Relaxed surfaces of SnTi3O8 (P2/m)

Miller indices refer to the conventional cell with roughly a = 9.3 Å, b = 3.0 Å, c = 4.6 Å, beta = 90.2°. A slab's termination, or an adsorbate's site, needn't be the most stable one. Unless it was free, the lattice is the bulk crystal's, which may come from another functional.

A (201) slab (24 O, 3 Sn and 9 Ti atoms), relaxed in RPBE:
36
Lattice="3.0464 0 0 0 13.3896 0 0 0 24.0711" pbc="T T F"
O 0 3.254 7.536
O 0 10.129 7.45
O 1.523 5.36 8.408
O 1.523 7.995 8.36
Ti 1.523 10.123 8.515
O 1.523 1.21 8.595
Ti 1.523 3.247 8.596
O 1.523 12.173 8.577
Sn 0 6.683 8.685
Ti 0 13.381 8.912
O 0 10.021 9.955
O 0 3.331 10.077
O 0 0.019 10.738
O 0 6.642 10.75
O 1.523 1.988 12.036
Ti 0 3.33 12.036
O 1.523 4.672 12.035
Ti 1.523 6.616 11.984
O 1.523 8.574 12.039
Sn 0 10.025 12.036
O 1.523 11.476 12.032
Ti 1.523 0.044 12.087
O 0 0.018 13.321
O 0 6.641 13.333
O 0 3.329 13.995
O 0 10.029 14.116
Ti 0 6.668 15.159
Sn 0 13.366 15.386
Ti 1.523 3.414 15.475
O 1.523 5.45 15.477
O 1.523 7.876 15.494
Ti 1.523 9.926 15.556
O 1.523 1.3 15.664
O 1.523 12.055 15.711
O 0 3.406 16.536
O 0 9.921 16.621

A (201) slab with H added as an adsorbate (1 H, 48 O, 6 Sn and 18 Ti atoms, net moment 0.3 μB), relaxed in RPBE with the first 46 atoms held:
73
Lattice="6.0927 0 0 0 13.3896 0 0 0 24.0711" pbc="T T F"
O 0 10.129 6.2
O 3.046 10.129 6.2
O 0 3.254 6.286
O 3.046 3.254 6.286
O 1.523 7.995 7.11
O 4.57 7.995 7.11
O 1.523 5.36 7.158
O 4.57 5.36 7.158
O 1.523 1.21 7.345
O 4.57 1.21 7.345
Ti 1.523 3.247 7.346
Ti 4.57 3.247 7.346
Ti 1.523 10.123 7.265
Ti 4.57 10.123 7.265
O 1.523 12.173 7.327
O 4.57 12.173 7.327
Sn 0 6.683 7.435
Sn 3.046 6.683 7.435
Ti 0 13.381 7.662
Ti 3.046 13.381 7.662
O 0 10.021 8.705
O 3.046 10.021 8.705
O 0 3.331 8.827
O 3.046 3.331 8.827
O 0 0.019 9.488
O 3.046 0.019 9.488
O 0 6.642 9.5
O 3.046 6.642 9.5
Ti 1.523 6.616 10.734
Ti 4.57 6.616 10.734
Ti 1.523 0.044 10.837
Ti 4.57 0.044 10.837
O 1.523 1.988 10.786
O 4.57 1.988 10.786
Ti 0 3.33 10.786
Ti 3.046 3.33 10.786
O 1.523 4.672 10.785
O 4.57 4.672 10.785
O 1.523 8.574 10.789
O 4.57 8.574 10.789
Sn 0 10.025 10.786
Sn 3.046 10.025 10.786
O 1.523 11.476 10.782
O 4.57 11.476 10.782
O 0 0.018 12.071
O 3.046 0.018 12.071
O 0 6.622 12.12
O 3.046 6.624 12.128
O 3.045 3.353 12.848
O 0.002 3.323 12.89
O 0 10.021 12.88
O 3.046 10.022 12.879
Ti 0 6.663 13.919
Ti 3.046 6.708 13.93
Sn 3.046 13.369 14.13
Sn 6.092 13.386 14.122
Ti 1.592 3.432 14.188
Ti 4.493 3.432 14.198
O 1.514 5.402 14.284
O 4.576 5.403 14.285
O 1.522 7.852 14.274
O 4.569 7.852 14.274
Ti 1.521 9.952 14.313
Ti 4.571 9.951 14.313
O 1.526 1.334 14.413
O 4.565 1.333 14.414
O 1.517 12.063 14.481
O 4.574 12.063 14.479
O 3.044 3.408 15.355
O 3.046 9.913 15.38
O 6.092 9.908 15.383
O 6.091 3.377 15.499
H 0 3.868 16.333

A (201) slab (48 O, 6 Sn and 18 Ti atoms), relaxed in RPBE with the first 46 atoms held:
72
Lattice="6.0927 0 0 0 13.3896 0 0 0 24.0711" pbc="T T F"
O 0 10.129 6.2
O 3.046 10.129 6.2
O 0 3.254 6.286
O 3.046 3.254 6.286
O 1.523 7.995 7.11
O 4.57 7.995 7.11
O 1.523 5.36 7.158
O 4.57 5.36 7.158
O 1.523 1.21 7.345
O 4.57 1.21 7.345
Ti 1.523 3.247 7.346
Ti 4.57 3.247 7.346
Ti 1.523 10.123 7.265
Ti 4.57 10.123 7.265
O 1.523 12.173 7.327
O 4.57 12.173 7.327
Sn 0 6.683 7.435
Sn 3.046 6.683 7.435
Ti 0 13.381 7.662
Ti 3.046 13.381 7.662
O 0 10.021 8.705
O 3.046 10.021 8.705
O 0 3.331 8.827
O 3.046 3.331 8.827
O 0 0.019 9.488
O 3.046 0.019 9.488
O 0 6.642 9.5
O 3.046 6.642 9.5
Ti 1.523 6.616 10.734
Ti 4.57 6.616 10.734
Ti 1.523 0.044 10.837
Ti 4.57 0.044 10.837
O 1.523 1.988 10.786
O 4.57 1.988 10.786
Ti 0 3.33 10.786
Ti 3.046 3.33 10.786
O 1.523 4.672 10.785
O 4.57 4.672 10.785
O 1.523 8.574 10.789
O 4.57 8.574 10.789
Sn 0 10.025 10.786
Sn 3.046 10.025 10.786
O 1.523 11.476 10.782
O 4.57 11.476 10.782
O 0 0.018 12.071
O 3.046 0.018 12.071
O 0 6.637 12.083
O 3.046 6.645 12.084
O 0.004 3.328 12.741
O 3.049 3.327 12.744
O 3.046 10.026 12.866
O 6.092 10.028 12.867
Ti 6.091 6.641 13.909
Ti 3.045 6.697 13.91
Sn 3.044 13.364 14.136
Sn 6.091 13.366 14.136
Ti 1.516 3.415 14.224
Ti 4.559 3.415 14.226
O 1.52 5.446 14.226
O 4.568 5.447 14.226
O 1.522 7.873 14.244
O 4.567 7.873 14.244
Ti 1.52 9.926 14.305
Ti 4.569 9.927 14.306
O 1.522 1.297 14.417
O 4.567 1.297 14.417
O 1.521 12.052 14.46
O 4.568 12.052 14.461
O 3.043 3.407 15.285
O 6.089 3.406 15.284
O 3.045 9.918 15.369
O 6.091 9.917 15.371
